Relaxed point defects in Mg4N2O (R3m)

Each is one defect in a periodic cell, named by the atoms that it adds and removes. Nearby atoms may have rearranged, and its site needn't be the most stable one. Unless it was free, the lattice is the bulk crystal's, which may come from another functional.

N in place of one Mg atom (Mg35N19O9, charge -4, atomic moments summing to 0.7 μB), loosely relaxed in r2SCAN+rVV10:
63
Lattice="-1.7103 -4.9373 8.4671 -3.4206 -3.9498 -8.4671 5.1309 -8.8871 0" pbc="T T T"
N -0.055 -11.819 -5.769
N -1.714 -8.913 -5.509
N -3.442 -5.876 -5.411
Mg -1.774 -6.94 -5.264
Mg 1.536 -12.737 -5.155
Mg -0.023 -9.992 -5.113
Mg -1.793 -8.968 -3.433
Mg 1.657 -8.858 -3.287
Mg -3.371 -5.805 -3.296
Mg -0.248 -5.782 -3.285
Mg -1.79 -3.064 -3.296
N 1.402 -12.66 -3.004
O -0.072 -9.685 -2.964
O -1.817 -7.115 -3.031
O 0.121 -3.757 -3.031
O 3.414 -9.858 -2.929
O 1.585 -6.842 -2.929
O -1.828 -4.87 -1.984
Mg -0.059 -9.945 -1.05
Mg -0.001 -15.749 -0.959
Mg -1.681 -12.754 -1.048
Mg 1.703 -12.834 -1.012
Mg 3.375 -9.899 -0.957
Mg 1.6 -6.85 -0.974
Mg -1.8 -6.713 -1.026
Mg -0.218 -3.973 -1.026
Mg -3.449 -9.859 -0.918
N 1.649 -8.875 -0.216
N -0.058 -11.817 0.049
N -1.76 -8.873 -0.038
N 1.588 -14.821 0.109
N 3.366 -11.74 0.108
N -0.014 -5.918 0.072
Mg 3.366 -7.869 0.807
Mg -0.023 -7.965 0.935
Mg 1.755 -4.884 0.933
Mg -1.755 -10.838 1.033
Mg -3.489 -7.892 1.035
Mg -1.836 -4.865 1.006
Mg -0.042 -1.92 1.035
Mg -0.08 -13.803 1.051
Mg 1.652 -10.804 1.052
Mg -0.025 -5.912 2.844
N 0.021 -7.885 2.959
N -1.746 -4.918 3.037
N -0.055 -13.795 3.092
N -1.801 -10.811 3.072
N 1.656 -10.831 3.093
N -3.473 -7.906 3.055
Mg 1.65 -14.815 3.198
Mg 3.392 -11.798 3.2
Mg -1.718 -8.82 3.204
Mg -0.09 -11.799 3.256
Mg 1.801 -8.811 3.355
Mg 0.028 -7.789 5.035
Mg -1.696 -4.946 5.107
Mg 1.656 -10.832 5.18
O 3.402 -11.853 5.536
O 1.509 -8.922 5.505
O -0.034 -5.906 5.6
N 3.387 -13.804 8.311
N 1.67 -10.818 8.251
N -0.039 -7.864 8.429

Mg in place of one O atom (Mg37N18O8, charge +2), loosely relaxed in r2SCAN+rVV10:
63
Lattice="-1.7103 -4.9373 8.4671 -3.4206 -3.9498 -8.4671 5.1309 -8.8871 0" pbc="T T T"
N -3.383 -3.971 -8.348
Mg 1.664 -12.81 -6.363
N -1.708 -8.893 -5.395
N 0.102 -11.909 -5.3
Mg -1.703 -6.895 -5.277
N -3.428 -5.796 -5.339
Mg 0.032 -9.856 -5.226
Mg 1.743 -12.859 -4.247
Mg 0.016 -5.935 -3.352
Mg -1.726 -8.902 -3.324
Mg 1.745 -8.873 -3.305
Mg -0.256 -11.703 -3.167
Mg -3.45 -6.281 -3.203
Mg -1.419 -2.761 -3.201
O -0.015 -9.8 -2.864
O -1.664 -6.966 -2.888
O 1.702 -6.909 -2.888
O 0.069 -3.965 -2.888
O 3.464 -9.784 -2.782
Mg 1.713 -12.841 -0.952
Mg -1.739 -12.871 -0.885
Mg 0.013 -9.838 -0.884
Mg -1.631 -6.903 -0.929
Mg 1.657 -6.884 -0.937
Mg 0.03 -4.023 -0.927
Mg -0.046 -15.848 -0.797
Mg -3.424 -9.873 -0.85
Mg 3.441 -9.811 -0.798
N -0.01 -11.847 -0.058
N -1.681 -8.875 0.006
N 1.694 -8.863 0.022
N -3.396 -5.935 -0.016
N 0.001 -5.926 0.005
N 3.389 -5.926 0.024
N -1.692 -2.978 -0.018
N 1.715 -2.993 0.006
Mg 0.003 -13.793 1.038
Mg -1.692 -10.872 1.034
Mg 1.68 -10.881 1.038
Mg 0.004 -7.919 1.043
Mg -3.173 -7.788 0.997
Mg -1.72 -4.93 1.006
Mg 1.727 -4.932 1.042
Mg 0.025 -2.241 0.995
Mg 3.089 -7.711 1.088
Mg 1.687 -14.807 3.124
N 0.01 -13.816 3.071
Mg 3.404 -11.832 3.121
N -1.713 -10.861 3.053
N 1.707 -10.876 3.071
N -3.537 -7.958 3.129
N 0.007 -7.897 3.072
Mg -0.003 -5.923 3.121
N -1.711 -4.937 3.05
Mg -0.008 -11.846 3.207
Mg -1.721 -8.903 3.193
Mg 1.709 -8.926 3.24
Mg 0.003 -7.879 5.144
Mg -1.711 -4.937 5.125
Mg 1.714 -10.9 5.163
O 1.637 -8.912 5.601
O -0.015 -5.916 5.633
O 3.362 -11.934 5.686

Mg in place of one O atom (Mg37N18O8, charge +4), loosely relaxed in r2SCAN+rVV10:
63
Lattice="-1.7103 -4.9373 8.4671 -3.4206 -3.9498 -8.4671 5.1309 -8.8871 0" pbc="T T T"
N -3.364 -3.933 -8.34
Mg 1.71 -12.865 -5.418
Mg 0.028 -9.87 -5.392
N -1.694 -8.928 -5.405
N -3.422 -5.977 -5.392
N -0.004 -11.865 -5.342
Mg -1.675 -6.962 -5.337
Mg 1.722 -8.741 -3.473
Mg -0.297 -11.749 -3.356
Mg -1.679 -8.91 -3.365
Mg -3.432 -6.298 -3.411
Mg 0.001 -5.913 -3.375
Mg -1.39 -2.834 -3.433
O -1.677 -6.967 -2.876
O 1.711 -6.867 -2.941
O 0.053 -3.977 -2.902
O 0.134 -9.873 -2.792
O 3.287 -9.892 -2.769
Mg 1.709 -10.667 -1.659
Mg -1.765 -12.881 -0.973
Mg 1.716 -6.913 -0.972
Mg 0.019 -3.979 -0.956
Mg -0.015 -15.823 -0.876
Mg -3.439 -9.861 -0.929
Mg -1.704 -6.934 -0.905
Mg -0.262 -9.695 -0.843
Mg 3.687 -9.716 -0.824
Mg 1.768 -13.081 -0.74
N 0.137 -11.816 -0.424
N 3.347 -11.802 -0.281
N 1.714 -8.967 -0.156
N 0.011 -5.938 -0.033
N 3.415 -5.943 0.001
N -1.786 -8.865 0.068
N -3.418 -5.999 0.066
Mg -0.08 -13.849 0.988
Mg -1.853 -10.858 1.019
Mg 1.725 -10.826 0.985
Mg -3.415 -7.929 1.028
Mg 0.038 -7.824 1.039
Mg -1.597 -5.057 1.048
Mg 1.701 -4.976 1.018
Mg 0.105 -2.005 1.041
Mg 3.395 -7.867 1.062
Mg 1.664 -14.79 2.962
N -0.011 -13.775 2.976
N -1.727 -10.868 3.002
N 1.716 -10.875 2.98
Mg -1.677 -8.908 3.033
N 0.014 -7.893 3.034
N -1.721 -4.971 3.045
Mg 3.379 -11.882 3.091
Mg -0.01 -11.798 3.122
N -3.416 -7.897 3.082
Mg 1.68 -8.926 3.167
Mg 0.008 -5.932 3.219
Mg 1.713 -10.889 5.091
Mg -0.014 -7.928 5.099
Mg -1.761 -4.959 5.083
O 1.632 -8.942 5.537
O 3.374 -11.919 5.616
O -0.021 -5.928 5.562
N -0.006 -7.912 8.443

Mg in place of one O atom (Mg37N18O8, charge -2), loosely relaxed in r2SCAN+rVV10:
63
Lattice="-1.7103 -4.9373 8.4671 -3.4206 -3.9498 -8.4671 5.1309 -8.8871 0" pbc="T T T"
N 0.022 -9.892 -8.395
N -3.417 -3.949 -8.443
Mg 1.73 -12.901 -5.429
N 0.019 -11.888 -5.356
N -1.695 -8.913 -5.391
N -3.427 -5.985 -5.406
Mg 0.017 -9.882 -5.219
Mg -1.712 -6.94 -5.196
Mg 1.784 -8.372 -3.514
Mg -0.182 -12.501 -3.376
Mg -1.611 -3.493 -3.379
Mg -1.693 -8.914 -3.305
Mg -3.443 -5.961 -3.301
Mg 0.051 -5.942 -3.339
Mg 1.605 -10.72 -2.884
O 3.289 -9.584 -2.887
O 0.176 -9.362 -2.869
O -1.7 -6.98 -2.945
O 0.178 -3.996 -2.913
O 1.725 -6.695 -2.699
Mg 1.673 -12.851 -1.081
Mg -0.001 -15.724 -0.986
Mg -1.731 -6.838 -0.97
Mg -1.609 -12.832 -0.879
Mg 0.009 -9.958 -0.879
Mg -3.454 -9.891 -0.909
Mg 3.408 -9.889 -0.89
Mg -0.01 -3.974 -0.929
Mg 1.729 -6.892 -0.798
N -1.727 -8.893 -0.04
N -3.419 -5.969 0.05
N -0.007 -5.923 0.025
N 1.707 -2.967 0.009
N -1.653 -2.975 0.11
N 1.74 -8.855 0.199
N -0.072 -11.848 0.42
Mg 0.036 -13.91 1.014
Mg 1.797 -10.928 0.979
Mg -1.838 -10.845 1.04
Mg -3.393 -7.891 0.985
Mg -0.066 -7.864 0.965
Mg 3.497 -7.854 1.033
Mg -1.753 -4.93 1.024
Mg 1.754 -4.904 1.05
Mg 0.013 -2.066 1.038
Mg -0.024 -11.818 2.667
Mg 1.681 -8.896 2.815
N 0.022 -13.821 3.03
N 1.703 -10.87 3.037
N -3.39 -7.965 3.047
N 0.009 -7.871 2.986
N -1.728 -10.876 3.075
Mg -1.641 -8.91 3.104
Mg 0.002 -5.906 3.088
N -1.731 -4.982 3.058
Mg 1.701 -14.872 3.222
Mg 3.396 -11.886 3.203
Mg 1.649 -10.842 5.081
Mg 0.034 -7.885 5.054
Mg -1.716 -4.991 5.113
O 3.355 -11.959 5.515
O -0.001 -5.938 5.59
O 1.468 -8.983 5.662

Mg in place of one O atom (Mg37N18O8, charge +1, atomic moments summing to 0.3 μB), loosely relaxed in r2SCAN+rVV10:
63
Lattice="-1.7103 -4.9373 8.4671 -3.4206 -3.9498 -8.4671 5.1309 -8.8871 0" pbc="T T T"
N -3.392 -3.967 -8.341
Mg 1.677 -12.817 -6.345
N -1.706 -8.891 -5.4
N 0.103 -11.91 -5.315
Mg -1.707 -6.89 -5.267
N -3.42 -5.798 -5.345
Mg 0.034 -9.865 -5.225
Mg 1.745 -12.859 -4.199
Mg -1.733 -8.894 -3.326
Mg 1.746 -8.896 -3.299
Mg 0.006 -5.929 -3.347
Mg -0.217 -11.733 -3.153
Mg -3.496 -6.243 -3.172
Mg -1.469 -2.744 -3.174
O -0.038 -9.8 -2.872
O -1.684 -6.954 -2.897
O 1.701 -6.908 -2.902
O 0.053 -3.954 -2.899
O 3.49 -9.744 -2.787
Mg 1.713 -12.84 -1.015
Mg -1.72 -12.873 -0.894
Mg 0.023 -9.851 -0.894
Mg -1.645 -6.894 -0.934
Mg 1.666 -6.887 -0.949
Mg 0.016 -4.016 -0.935
Mg -0.036 -15.835 -0.809
Mg -3.432 -9.87 -0.846
Mg 3.434 -9.828 -0.808
N -0.013 -11.842 -0.037
N -1.678 -8.875 -0.005
N 1.693 -8.859 0.023
N -3.39 -5.941 0.019
N 0.008 -5.929 -0.01
N 3.386 -5.926 0.026
N -1.681 -2.98 0.023
N 1.715 -2.997 -0.003
Mg 0.018 -13.791 1.033
Mg -1.691 -10.874 1.032
Mg 1.69 -10.894 1.034
Mg 0 -7.92 1.037
Mg -3.174 -7.795 1.005
Mg -1.726 -4.927 1.004
Mg 1.728 -4.928 1.038
Mg 0.032 -2.24 1.008
Mg 3.101 -7.718 1.085
N -1.706 -4.94 3.045
Mg 1.689 -14.814 3.133
N 0.01 -13.817 3.07
Mg 3.411 -11.829 3.132
N -1.709 -10.863 3.054
N 1.708 -10.875 3.071
N -3.53 -7.962 3.119
N 0.005 -7.901 3.065
Mg 0.001 -5.925 3.111
Mg -0.004 -11.848 3.208
Mg -1.729 -8.901 3.199
Mg 1.716 -8.923 3.244
Mg -0.009 -7.874 5.139
Mg -1.69 -4.951 5.112
Mg 1.735 -10.888 5.17
O 1.615 -8.893 5.595
O -0.003 -5.922 5.635
O 3.339 -11.98 5.681

Mg in place of one O atom (Mg37N18O8, charge +3, atomic moments summing to 0.4 μB), loosely relaxed in r2SCAN+rVV10:
63
Lattice="-1.7103 -4.9373 8.4671 -3.4206 -3.9498 -8.4671 5.1309 -8.8871 0" pbc="T T T"
Mg 1.707 -12.862 -5.433
N -0.007 -11.866 -5.395
Mg 0.025 -9.876 -5.4
N -1.693 -8.922 -5.407
N -3.424 -5.966 -5.399
Mg -1.688 -6.954 -5.312
Mg 1.725 -8.752 -3.464
Mg -0.214 -11.813 -3.394
Mg -1.685 -8.919 -3.363
Mg -3.431 -6.192 -3.394
Mg 0.001 -5.914 -3.37
Mg -1.481 -2.905 -3.434
O -1.683 -6.965 -2.881
O 1.711 -6.87 -2.933
O 0.046 -3.971 -2.904
O 0.133 -9.903 -2.788
O 3.289 -9.911 -2.763
Mg 1.705 -10.71 -1.677
Mg -1.745 -12.857 -0.964
Mg 1.711 -6.905 -0.968
Mg 0.017 -3.969 -0.953
Mg -0.007 -15.815 -0.888
Mg -3.437 -9.863 -0.92
Mg -1.709 -6.927 -0.907
Mg 1.755 -13.083 -0.81
Mg -0.257 -9.724 -0.83
Mg 3.681 -9.737 -0.817
N 0.109 -11.811 -0.296
N 3.367 -11.812 -0.204
N 1.714 -8.969 -0.17
N 0.007 -5.931 -0.033
N -5.072 -8.863 0.104
N -1.782 -8.862 0.057
N -3.417 -5.988 0.058
Mg -0.055 -13.82 0.985
Mg -1.824 -10.874 1.025
Mg 1.724 -10.855 0.991
Mg -3.411 -7.919 1.021
Mg 3.396 -7.86 1.039
Mg 0.021 -7.824 1.037
Mg -1.625 -5.009 1.037
Mg 1.707 -4.96 1.016
Mg 0.079 -2.022 1.04
Mg 1.675 -14.806 2.975
N -0.005 -13.783 2.986
N -1.728 -10.868 3.016
N 1.717 -10.873 2.997
N 0.008 -7.894 3.032
N -1.723 -4.966 3.045
Mg 3.389 -11.878 3.11
Mg -0.009 -11.802 3.117
Mg -1.686 -8.902 3.05
Mg 1.681 -8.916 3.138
N -3.421 -7.905 3.058
Mg 0.005 -5.929 3.196
Mg 1.714 -10.879 5.093
Mg -0.01 -7.919 5.097
Mg -1.752 -4.968 5.087
O 1.652 -8.925 5.541
O 3.381 -11.913 5.604
O -0.015 -5.93 5.569
N -0.004 -7.907 8.445
N 1.708 -10.87 8.454

Mg in place of one O atom (Mg37N18O8, charge -1, atomic moments summing to 0.4 μB), loosely relaxed in r2SCAN+rVV10:
63
Lattice="-1.7103 -4.9373 8.4671 -3.4206 -3.9498 -8.4671 5.1309 -8.8871 0" pbc="T T T"
N 0.017 -9.89 -8.398
N -3.413 -3.951 -8.428
Mg 1.739 -12.902 -5.474
N 0.02 -11.897 -5.372
N -1.694 -8.91 -5.375
N -3.425 -5.985 -5.399
Mg 0.006 -9.899 -5.239
Mg -1.703 -6.936 -5.218
Mg 1.748 -8.391 -3.505
Mg -0.128 -12.587 -3.44
Mg 0.052 -5.927 -3.358
Mg -1.592 -3.418 -3.389
Mg -1.695 -8.896 -3.298
Mg -3.462 -6 -3.307
Mg 1.611 -10.732 -2.895
O 3.278 -9.603 -2.889
O -1.69 -6.941 -2.931
O 0.155 -3.999 -2.886
O 0.145 -9.455 -2.827
O 1.709 -6.702 -2.71
Mg -0.001 -15.738 -0.979
Mg 1.675 -12.86 -1.029
Mg -1.721 -6.851 -0.953
Mg -1.654 -12.852 -0.867
Mg -3.457 -9.881 -0.906
Mg 3.424 -9.884 -0.893
Mg 0.012 -3.979 -0.909
Mg 0.018 -9.881 -0.83
Mg 1.724 -6.885 -0.805
N -1.725 -8.878 -0.019
N -3.413 -5.955 0.041
N -0.005 -5.919 0.024
N 1.709 -2.969 0.01
N -1.657 -2.987 0.084
N 1.734 -8.856 0.18
N -0.047 -11.843 0.309
Mg 0.026 -13.915 1.009
Mg 1.811 -10.918 0.976
Mg -1.828 -10.844 1.019
Mg -3.392 -7.874 0.989
Mg 3.49 -7.857 1.023
Mg -0.058 -7.826 0.99
Mg -1.732 -4.938 1.033
Mg 0.009 -2.075 1.038
Mg 1.738 -4.916 1.067
Mg -0.015 -11.816 2.677
Mg 1.674 -8.892 2.816
N 0.003 -13.814 3.027
N 1.704 -10.866 3.029
N 0.011 -7.868 3.007
N -1.719 -10.871 3.052
Mg -1.642 -8.904 3.072
N -3.392 -7.955 3.057
Mg -0.001 -5.902 3.136
N -1.734 -4.979 3.062
Mg 1.692 -14.854 3.218
Mg 3.393 -11.887 3.21
Mg 1.637 -10.849 5.08
Mg 0.037 -7.898 5.072
Mg -1.727 -4.993 5.117
O 3.339 -11.961 5.523
O 0.001 -5.937 5.592
O 1.523 -8.961 5.669

Mg in place of one N atom (Mg37N17O9, charge +3), relaxed in r2SCAN+rVV10:
63
Lattice="-1.7103 -4.9373 8.4671 -3.4206 -3.9498 -8.4671 5.1309 -8.8871 0" pbc="T T T"
N -1.629 -8.88 -5.417
N -3.373 -5.864 -5.427
Mg -1.626 -6.864 -5.306
Mg 1.673 -12.779 -5.202
Mg 0.038 -9.936 -5.235
Mg -3.356 -5.915 -3.353
Mg 1.763 -8.948 -3.304
Mg -1.633 -8.843 -3.334
Mg 0.066 -5.883 -3.313
Mg -1.734 -2.887 -3.283
O 1.769 -6.922 -2.97
O 0.025 -3.895 -2.959
O 1.735 -12.828 -2.891
O 3.477 -9.831 -2.884
O -1.634 -6.871 -2.935
O 0.045 -9.841 -2.846
Mg 0.077 -11.795 -2.634
Mg 0.083 -15.768 -0.965
Mg -3.388 -9.814 -0.954
Mg 1.763 -6.882 -0.975
Mg -1.74 -12.89 -0.916
Mg 1.84 -12.919 -0.902
Mg 3.518 -9.846 -0.943
Mg -1.691 -6.882 -0.937
Mg 0.047 -3.907 -0.949
Mg 0.043 -9.73 -0.839
N 0.053 -11.83 -0.229
N -3.387 -11.831 -0.073
N -5.08 -8.85 -0.062
N 0.063 -5.868 -0.1
N -1.627 -2.951 -0.068
N 1.757 -8.853 0.031
N -1.649 -8.844 0.044
N -3.362 -5.921 -0.016
Mg -1.791 -10.896 0.906
Mg 1.933 -10.917 0.907
Mg 3.487 -7.867 0.873
Mg 0.03 -13.852 1.001
Mg -3.408 -7.879 1.038
Mg 0.063 -7.632 0.978
Mg -1.604 -4.914 1.02
Mg 1.747 -4.934 1.017
Mg 0.067 -1.931 1.007
Mg 0.11 -9.779 2.341
N 0.014 -13.907 3.049
N -1.537 -10.76 2.979
N 1.709 -10.747 2.998
N 0.107 -7.931 3.05
N -1.647 -4.908 3.044
Mg 1.771 -14.771 3.129
N -3.502 -7.834 3.083
Mg 3.466 -11.812 3.181
Mg 0.058 -12.015 3.325
Mg -1.834 -8.734 3.325
Mg 0.06 -5.889 3.261
Mg 2.072 -8.672 3.393
Mg 1.767 -10.836 5.142
Mg -1.67 -4.905 5.126
Mg 0.06 -7.874 5.178
O 3.465 -11.808 5.515
O 1.795 -8.852 5.543
O 0.064 -5.894 5.53
N 1.753 -10.865 8.388

Mg in place of one N atom (Mg37N17O9, charge +5), loosely relaxed in r2SCAN+rVV10:
63
Lattice="-1.7103 -4.9373 8.4671 -3.4206 -3.9498 -8.4671 5.1309 -8.8871 0" pbc="T T T"
N -1.668 -8.899 -5.416
N -3.394 -5.923 -5.425
Mg -1.619 -6.873 -5.274
Mg 1.862 -12.903 -5.132
Mg 0.051 -9.717 -5.132
Mg -1.681 -8.852 -3.291
Mg 1.812 -8.926 -3.273
Mg -3.379 -5.962 -3.321
Mg 0.056 -5.883 -3.298
Mg -1.712 -2.862 -3.252
O 1.714 -12.822 -2.964
O -1.64 -6.883 -2.951
O 1.766 -6.916 -2.979
O 0.017 -3.899 -2.967
O 0.058 -9.857 -2.923
O 3.495 -9.821 -2.882
Mg 0.091 -11.789 -2.504
Mg 0.109 -15.761 -0.971
Mg 1.734 -6.859 -0.989
Mg 0.047 -3.916 -0.96
Mg -1.751 -12.886 -0.912
Mg 1.878 -12.941 -0.931
Mg 3.539 -9.872 -0.947
Mg -3.402 -9.81 -0.946
Mg 0.037 -9.706 -0.852
Mg -1.685 -6.879 -0.943
N 0.072 -11.824 -0.263
N 0.06 -5.864 -0.114
N -1.621 -2.96 -0.094
N -5.084 -8.848 -0.03
N -1.64 -8.847 0.047
N 1.751 -8.848 0.05
N -3.354 -5.923 -0.031
Mg 3.491 -7.852 0.735
Mg -1.825 -10.9 0.895
Mg 1.94 -10.937 0.874
Mg 0.053 -13.834 0.97
Mg -3.388 -7.869 1.031
Mg 0.056 -7.601 0.976
Mg -1.595 -4.913 1.006
Mg 1.73 -4.935 1.004
Mg 0.055 -1.964 0.997
Mg 0.079 -9.783 2.213
N 0.057 -13.875 3.032
N -1.55 -10.766 2.964
N 1.7 -10.732 2.982
N 0.105 -7.945 3.049
N -1.637 -4.902 3.034
Mg 1.792 -14.76 3.126
N -3.473 -7.813 3.084
Mg 3.429 -11.819 3.185
Mg 0.046 -11.976 3.347
Mg 0.036 -5.914 3.277
Mg -1.816 -8.753 3.358
Mg 1.911 -8.757 3.492
Mg -1.668 -4.9 5.128
Mg 1.769 -10.852 5.191
Mg 0.036 -7.863 5.234
O 3.451 -11.821 5.515
O 1.827 -8.83 5.524
O 0.042 -5.895 5.537
N 1.753 -10.859 8.378
N 0.025 -7.885 8.377

Mg in place of one N atom (Mg37N17O9, charge -1, atomic moments summing to 0.8 μB), relaxed in r2SCAN+rVV10:
63
Lattice="-1.7103 -4.9373 8.4671 -3.4206 -3.9498 -8.4671 5.1309 -8.8871 0" pbc="T T T"
Mg 1.708 -12.837 -5.665
N -0.025 -11.837 -5.359
N -1.696 -8.883 -5.432
N -3.405 -5.956 -5.388
Mg 0.002 -9.874 -5.275
Mg -1.698 -6.916 -5.286
Mg -1.661 -8.86 -3.364
Mg -3.371 -5.826 -3.384
Mg -1.771 -3.052 -3.38
Mg 0.049 -11.88 -3.331
Mg 1.658 -8.856 -3.343
Mg 0.006 -5.929 -3.34
O 3.238 -9.985 -2.999
O -0.002 -9.876 -2.868
O -1.69 -6.892 -2.906
O 1.686 -6.898 -2.885
O -0.01 -3.978 -2.904
O 1.707 -12.834 -2.762
Mg 0.013 -15.44 -1.063
Mg -3.112 -10.05 -1.06
Mg 3.118 -10.063 -1.048
Mg -1.699 -12.833 -0.886
Mg 0.001 -9.886 -0.886
Mg -1.721 -6.891 -0.937
Mg 1.709 -6.911 -0.928
Mg -0.025 -3.954 -0.934
Mg 1.715 -12.84 -0.826
N -0.001 -11.85 0.017
N -1.627 -8.885 -0.02
N 1.629 -8.891 -0.016
N -3.377 -5.858 0.017
N -0.003 -5.923 -0.02
N -1.748 -3.033 0.016
Mg -0.002 -7.893 1.015
Mg 1.705 -4.939 1.016
Mg 0.014 -13.861 1.081
Mg -1.716 -10.859 1.062
Mg 1.741 -10.858 1.08
Mg 3.206 -7.782 1.087
Mg -3.197 -7.745 1.092
Mg -1.711 -4.934 1.108
Mg -0.025 -2.235 1.091
N 0.001 -7.913 3.035
N -0.007 -13.817 3.077
Mg -0.002 -11.851 3.132
N -1.703 -10.867 3.074
N 1.694 -10.858 3.073
N -3.388 -7.895 3.08
Mg -1.703 -8.899 3.181
Mg 1.707 -8.889 3.194
N -1.705 -4.935 3.164
Mg 1.709 -14.805 3.333
Mg 3.413 -11.842 3.33
Mg 0.007 -5.929 3.273
Mg 1.652 -10.83 5.119
Mg -0.002 -7.955 5.105
O 0.177 -6.028 5.444
Mg -1.685 -4.938 5.366
O 3.422 -11.622 5.454
O 1.707 -8.885 5.598
Mg -1.701 -4.934 8.268
N 0.04 -7.974 8.444
N 1.674 -10.791 8.455

Mg in place of one N atom (Mg37N17O9, charge -3), relaxed in r2SCAN+rVV10:
63
Lattice="-1.7103 -4.9373 8.4671 -3.4206 -3.9498 -8.4671 5.1309 -8.8871 0" pbc="T T T"
Mg 1.71 -12.835 -5.702
N -0.025 -11.833 -5.373
N -1.699 -8.88 -5.436
N -3.402 -5.955 -5.404
Mg 0 -9.872 -5.328
Mg -1.699 -6.915 -5.312
Mg 0.043 -11.873 -3.351
Mg -1.657 -8.857 -3.365
Mg 1.646 -8.849 -3.36
Mg 0.001 -5.923 -3.353
Mg -3.374 -5.824 -3.389
Mg -1.772 -3.05 -3.388
O 3.191 -10.004 -3.043
O -0.003 -9.877 -2.874
O -1.683 -6.886 -2.928
O 1.671 -6.886 -2.912
O -0.006 -3.984 -2.926
O 1.698 -12.828 -2.781
Mg -0.031 -15.471 -1.061
Mg -3.14 -10.041 -1.061
Mg 3.127 -10.012 -1.062
Mg -1.699 -12.829 -0.88
Mg 0 -9.884 -0.883
Mg -1.753 -6.904 -0.946
Mg 1.751 -6.934 -0.939
Mg -0.028 -3.915 -0.944
Mg 1.718 -12.84 -0.839
N -1.759 -14.692 0.02
N 1.755 -14.727 0.016
N 3.37 -11.928 0.018
N 0.006 -11.849 0.005
N -1.594 -8.886 -0.014
N 1.587 -8.9 0.016
N -0.009 -5.918 -0.03
Mg -1.732 -10.846 1.039
Mg -0.006 -7.884 0.997
Mg -3.244 -7.785 1.041
Mg 3.255 -7.797 1.031
Mg 1.697 -4.938 0.999
Mg -0.006 -2.184 1.04
Mg 0.024 -13.866 1.055
Mg 1.758 -10.857 1.053
Mg -1.712 -4.934 1.096
N 0.001 -7.909 3.029
N -0.012 -13.808 3.059
Mg -0.003 -11.845 3.103
N -1.703 -10.864 3.058
N 1.692 -10.855 3.057
Mg 1.71 -8.884 3.132
N -3.383 -7.897 3.064
Mg -1.702 -8.893 3.154
N -1.706 -4.936 3.167
Mg 1.704 -14.81 3.315
Mg 3.418 -11.84 3.313
Mg 0.008 -5.927 3.285
Mg 1.648 -10.82 5.104
Mg 0.002 -7.96 5.1
O 3.419 -11.582 5.424
O 0.21 -6.045 5.409
Mg -1.701 -4.94 5.396
O 1.711 -8.881 5.596
Mg -1.706 -4.937 8.203
N 0.061 -8.002 8.458

Mg in place of one N atom (Mg37N17O9, charge +4, atomic moments summing to 0.4 μB), loosely relaxed in r2SCAN+rVV10:
63
Lattice="-1.7103 -4.9373 8.4671 -3.4206 -3.9498 -8.4671 5.1309 -8.8871 0" pbc="T T T"
N -1.651 -8.885 -5.415
N -3.385 -5.888 -5.428
Mg -1.625 -6.866 -5.29
Mg 1.776 -12.842 -5.165
Mg 0.039 -9.818 -5.189
Mg 1.783 -8.94 -3.293
Mg -1.659 -8.844 -3.315
Mg -3.369 -5.937 -3.341
Mg 0.063 -5.882 -3.307
Mg -1.722 -2.873 -3.271
O 1.768 -6.921 -2.975
O 0.024 -3.896 -2.964
O 1.719 -12.82 -2.93
O 0.048 -9.855 -2.884
O 3.483 -9.825 -2.882
O -1.637 -6.873 -2.943
Mg 0.081 -11.792 -2.538
Mg 0.095 -15.767 -0.968
Mg -3.396 -9.81 -0.95
Mg 1.749 -6.871 -0.981
Mg 0.047 -3.91 -0.955
Mg -1.747 -12.895 -0.913
Mg 1.861 -12.931 -0.918
Mg 3.527 -9.859 -0.945
Mg -1.685 -6.879 -0.941
Mg 0.04 -9.714 -0.844
N 0.061 -11.828 -0.25
N 0.063 -5.864 -0.108
N -1.625 -2.956 -0.084
N -5.083 -8.85 -0.039
N 1.754 -8.851 0.043
N -1.644 -8.844 0.044
N -3.358 -5.923 -0.029
Mg 3.489 -7.862 0.796
Mg -1.804 -10.9 0.901
Mg 1.934 -10.931 0.891
Mg 0.046 -13.844 0.985
Mg -3.394 -7.873 1.036
Mg 0.059 -7.615 0.978
Mg -1.6 -4.915 1.015
Mg 1.732 -4.927 1.015
Mg 0.062 -1.951 1.003
Mg 0.097 -9.782 2.283
N 0.033 -13.895 3.039
N -1.543 -10.762 2.974
N 1.708 -10.742 2.991
N 0.112 -7.936 3.05
N -1.645 -4.907 3.038
Mg 1.781 -14.765 3.128
N -3.486 -7.823 3.083
Mg 3.452 -11.82 3.18
Mg 0.052 -12 3.333
Mg -1.825 -8.741 3.343
Mg 0.047 -5.897 3.267
Mg 1.986 -8.721 3.447
Mg -1.671 -4.902 5.123
Mg 1.769 -10.848 5.159
Mg 0.051 -7.867 5.2
O 3.458 -11.814 5.517
O 1.817 -8.842 5.531
O 0.052 -5.893 5.534
N 1.752 -10.864 8.393
N 0.032 -7.883 8.382
